Relaxed structures: Fm-3m Al(111) on R-3c TeO3(0001)

6 cells of Al(111) on 2 of TeO3(0001), with [1-21] along [2-1-10]; the film is strained by +0.2% and +0.2% in the plane and +0.0% along its normal. The learned potential PET-MAD placed the film on the substrate, for up to three pairs of terminations. DFT then relaxed up to 6 Å on each side of the interface, with the rest of the substrate held and the rest of the film rigid, and the same atoms of each slab alone.

The interface (Al36O54Te18), relaxed in r2SCAN+rVV10:
108
Lattice="2.4415 4.2288 0 -7.3246 4.2288 0 0 0 48" pbc="T T F"
O -3 1.966 6.975
O 0.352 1.129 7.347
O 1.716 4.545 7.543
Te -2.31 1.37 8.526
Te -5.026 5.646 8.509
O -0.688 4.101 9.381
O -5.611 4.107 9.456
O -3.314 5.719 9.535
O -3.275 2.679 9.596
O 1.573 2.761 9.641
O -0.813 1.506 9.709
Te -2.426 6.992 10.689
Te 0.011 2.85 10.784
O 0.746 1.42 11.823
O -1.587 2.915 11.804
O -4.025 4.127 11.77
O 0.855 4.203 11.807
O -1.706 5.593 11.783
O -4.025 7.141 11.775
Te -7.307 4.229 12.927
Te -2.459 4.228 12.925
O -0.877 1.299 14.012
O -3.128 2.819 14.012
O -5.761 4.339 14.012
O -0.878 4.339 14.012
O -3.319 5.528 14.012
O -5.57 7.048 14.012
Te -2.442 1.41 15.098
Te -4.883 5.638 15.098
O 0.877 1.52 16.185
O -1.564 2.709 16.185
O -4.197 4.229 16.185
O 0.686 4.229 16.185
O -1.564 5.749 16.185
O -4.005 6.938 16.185
Te -4.883 2.819 17.272
Te 0 2.819 17.272
O -0.687 1.41 18.359
O -3.319 2.929 18.359
O 1.564 2.929 18.359
O -5.761 4.119 18.359
O -0.878 4.119 18.359
O -3.128 5.638 18.359
Te 0 0 19.445
Te -2.442 4.229 19.445
O -1.755 2.819 20.532
O -4.005 4.339 20.532
O 0.878 4.339 20.532
O -6.447 5.528 20.532
O -1.564 5.528 20.532
O -4.197 7.048 20.532
Te -4.857 5.631 21.606
Te -0.019 5.633 21.63
O -3.283 5.731 22.624
O -0.87 1.451 22.742
O -5.58 4.262 22.72
O -0.705 4.22 22.811
O -5.663 6.935 22.831
O -3.287 2.662 22.867
Te 0.028 2.758 23.785
Te -4.935 2.852 23.837
O 0.701 1.273 24.983
O -3.814 4.357 24.953
O -1.453 2.731 25.086
O 0.798 3.986 25.066
O -1.48 5.634 25.805
Te -2.418 4.098 26.137
Te -0.547 0.637 26.267
O -4.438 7.546 26.743
Al -4.178 7.2 28.456
O -5.603 4.37 28.932
O -3.192 5.739 28.86
O -3.194 2.854 29.021
Al -3.99 4.337 29.701
Al -1.532 5.607 29.706
Al -1.53 2.784 29.799
Al 0.88 4.096 29.79
Al 0.773 1.388 29.862
Al -2.372 1.404 32.123
Al -4.81 2.817 32.12
Al 0.069 2.825 32.137
Al -7.251 4.195 32.131
Al -2.383 4.256 32.076
Al -4.828 5.624 32.108
Al -0.75 1.401 34.412
Al -3.192 2.81 34.412
Al -5.633 4.22 34.412
Al -0.75 4.22 34.412
Al -3.192 5.629 34.412
Al -5.633 7.039 34.412
Al -1.564 2.81 36.708
Al -4.006 4.22 36.708
Al 0.877 4.22 36.708
Al -6.447 5.629 36.708
Al -1.564 5.629 36.708
Al -4.006 7.039 36.708
Al -2.376 1.4 39
Al -4.817 2.809 39
Al 0.066 2.809 39
Al -7.259 4.219 39
Al -2.376 4.219 39
Al -4.817 5.629 39
Al -0.753 1.401 41.316
Al -3.195 2.811 41.316
Al -5.637 4.22 41.316
Al -0.754 4.22 41.316
Al -3.195 5.63 41.316
Al -5.637 7.039 41.316

The strained slab of Fm-3m Al(111) alone (Al36), relaxed in r2SCAN+rVV10:
36
Lattice="2.4415 4.2288 0 -7.3246 4.2288 0 0 0 25.6" pbc="T T F"
Al -1.62 2.656 7.027
Al -4.062 4.066 7.027
Al 0.821 4.066 7.027
Al -6.503 5.476 7.027
Al -1.62 5.476 7.027
Al -4.062 6.885 7.027
Al -0.001 2.642 9.38
Al -2.442 4.051 9.38
Al -4.884 5.461 9.38
Al -0.001 5.461 9.38
Al -2.442 6.871 9.38
Al -4.884 8.28 9.38
Al -0.817 1.227 11.652
Al -3.258 2.637 11.652
Al -5.7 4.047 11.652
Al -0.817 4.047 11.652
Al -3.258 5.456 11.652
Al -5.7 6.866 11.652
Al -1.63 2.637 13.948
Al -4.072 4.047 13.948
Al 0.811 4.047 13.948
Al -6.514 5.456 13.948
Al -1.63 5.456 13.948
Al -4.072 6.866 13.948
Al -0.001 2.636 16.24
Al -2.442 4.046 16.24
Al -4.884 5.455 16.24
Al -0.001 5.455 16.24
Al -2.442 6.865 16.24
Al -4.884 8.275 16.24
Al -0.82 1.228 18.556
Al -3.261 2.637 18.556
Al -5.703 4.047 18.556
Al -0.82 4.047 18.556
Al -3.261 5.457 18.556
Al -5.703 6.866 18.556
